Relaxed surfaces of MgTiN2 (I-42d)

Miller indices refer to the conventional cell with roughly a = 4.7 Å, c = 8.9 Å. A slab's termination, or an adsorbate's site, needn't be the most stable one. Unless it was free, the lattice is the bulk crystal's, which may come from another functional.

A (110) slab (8 Mg, 16 N and 8 Ti atoms), relaxed in r2SCAN+rVV10:
32
Lattice="5.5987 0 0 -1.6679 5.3445 0 0 0 26.5226" pbc="T T F"
N 2.237 4.744 7.436
Ti 3.9 5.34 7.453
N 0.029 1.876 7.589
Mg 1.842 2.797 7.667
N -0.79 4.579 8.965
Mg 2.82 0.02 9.094
Ti 4.749 2.657 9.089
N 2.921 2.083 9.245
N 0.131 2.088 10.655
Mg -1.656 5.333 10.749
Ti 1.954 2.668 10.801
N 1.979 4.588 10.884
N 2.805 1.911 12.342
Mg 4.758 2.666 12.42
Ti 1.131 5.336 12.437
N -0.698 4.755 12.528
N 2.101 4.755 13.994
Mg 1.959 2.666 14.103
Ti 3.931 5.336 14.086
N 0.006 1.911 14.18
N -0.82 4.588 15.639
Ti 4.753 2.668 15.722
Mg 1.143 5.333 15.774
N 2.93 2.088 15.868
N 0.122 2.083 17.278
Mg 0.02 0.02 17.428
Ti 1.949 2.657 17.433
N 2.009 4.579 17.558
N 2.828 1.876 18.934
Mg 4.641 2.797 18.855
N -0.563 4.744 19.087
Ti 1.101 5.34 19.069

A (102) slab (14 Mg, 28 N and 14 Ti atoms), relaxed in r2SCAN+rVV10:
56
Lattice="4.6912 0 0 0 13.0152 0 0 0 24.6621" pbc="T T F"
N 3.642 1.861 7.455
Ti 0.04 3.239 7.472
N 3.771 4.901 7.487
Ti 0.006 6.49 7.484
Mg 4.486 0.02 7.643
N 3.566 7.932 7.593
N 3.39 11.391 7.568
Mg 4.5 9.759 7.657
N 1.153 6.514 8.959
N 1.313 9.632 9.046
Ti 2.34 11.332 9.041
Mg 2.354 1.577 9.069
N 1.048 3.206 9.069
Mg 2.376 4.805 9.056
Ti 2.335 8.051 9.068
N 1.169 12.892 9.168
N 3.532 11.375 10.606
N 3.676 1.512 10.712
Ti 0.005 3.12 10.699
Mg 4.682 6.376 10.716
N 3.359 8.007 10.702
Mg 0.001 9.647 10.722
Ti 0.011 12.886 10.708
N 3.519 4.643 10.804
N 1.174 3.17 12.222
Mg 2.358 1.426 12.338
Ti 2.344 4.684 12.327
N 1.321 6.316 12.331
Ti 2.344 7.947 12.335
Mg 2.358 11.206 12.324
N 1.037 12.823 12.331
N 1.174 9.461 12.44
Mg 0.001 2.985 13.94
Mg 4.682 6.255 13.946
N 3.519 7.988 13.858
N 3.676 11.119 13.95
N 3.359 4.624 13.96
Ti 0.005 9.512 13.963
Ti 0.011 12.761 13.954
N 3.532 1.256 14.056
N 1.169 12.754 15.494
Ti 2.34 1.299 15.621
N 1.313 2.999 15.617
Ti 2.335 4.581 15.594
Mg 2.376 7.826 15.606
N 1.048 9.425 15.593
Mg 2.354 11.055 15.593
N 1.153 6.117 15.703
Mg 4.5 2.873 17.005
Mg 4.486 12.611 17.019
N 3.39 1.24 17.094
N 3.566 4.699 17.069
Ti 0.006 6.142 17.178
N 3.771 7.73 17.175
Ti 0.04 9.392 17.19
N 3.642 10.77 17.207

A (112) slab (8 Mg, 16 N and 8 Ti atoms), relaxed in r2SCAN+rVV10 with the first 12 atoms held:
32
Lattice="5.5987 0 0 0 6.6344 0 0 0 25.389" pbc="T T F"
Ti 3.633 0 10.776
Ti 0.834 1.659 10.776
Mg 3.633 3.317 10.776
Mg 0.834 4.976 10.776
N 0.822 1.765 12.694
N 3.622 6.528 12.694
N 3.496 3.423 12.866
N 0.697 4.87 12.866
Mg 1.668 0 13.448
Mg 4.467 1.659 13.448
Ti 1.668 3.317 13.448
Ti 4.467 4.976 13.448
N 2.07 6.541 7.492
N 4.695 4.724 7.605
N 1.788 3.446 7.654
Ti 0.036 3.281 8.097
Ti 2.844 4.998 8.076
Mg 0.211 6.263 8.107
Mg 2.509 1.653 8.202
N 5.585 3.195 10.01
N 5.464 0.119 10.111
N 2.804 5.098 10.067
N 2.661 1.579 10.235
N 1.613 3.275 15.336
N 1.458 0.093 15.375
N 4.516 5.064 15.499
N 4.161 1.525 15.593
Mg 2.519 5.032 15.793
Mg 5.305 3.177 16.148
Ti 2.182 1.637 16.199
Ti 5.36 0.252 16.275
N 0.744 1.483 17.38

A (101) slab (12 Mg, 24 N and 12 Ti atoms), relaxed in r2SCAN+rVV10 with the first 18 atoms held:
48
Lattice="5.5987 0 0 -1.6679 8.5193 0 0 0 27.186" pbc="T T F"
N 2.788 2.754 11.512
N -0.845 7.014 11.512
Mg 0.834 2.198 12.032
Mg 2.799 6.458 12.032
N -0.137 3.938 12.686
N 1.828 8.198 12.686
Ti 3.633 3.49 13.073
Ti 0 7.75 13.073
N 0.697 0.805 13.593
N 2.662 5.064 13.593
Ti 4.467 0.522 14.113
Ti 0.834 4.782 14.113
N 3.622 2.204 14.5
N -0.011 6.463 14.5
Mg 1.668 1.814 15.154
Mg 3.633 6.073 15.154
N 0.822 3.661 15.674
N 2.788 7.92 15.674
N 1.199 6.505 7.388
Mg 0.208 8.245 7.557
Mg -0.482 5.632 8.058
N 4.078 7.46 8.447
N 1.668 2.903 8.579
Ti 2.158 6.914 8.85
Ti -0.027 2.503 8.927
N 4.612 4.113 9.326
N 1.044 8.416 9.46
Ti 2.738 3.821 9.874
Ti -0.758 8.203 10.034
N 1.982 5.526 10.27
N -0.033 1.344 10.394
Mg 3.622 0.928 10.995
Mg 0.019 5.151 10.977
Mg 4.451 3.136 16.15
Mg 0.886 7.301 16.256
N 1.507 0.545 16.848
N 3.519 4.854 16.802
Ti 1.732 4.305 17.242
Ti 5.205 0.196 17.264
N 4.118 1.785 17.792
N 0.864 5.871 17.898
Ti -1.078 5.832 18.231
Ti 2.344 1.39 18.275
N 1.425 2.928 18.611
N 3.495 7.481 18.608
Mg -0.599 3.146 19.096
Mg 2.274 6.033 19.425
N 4.036 4.848 19.644
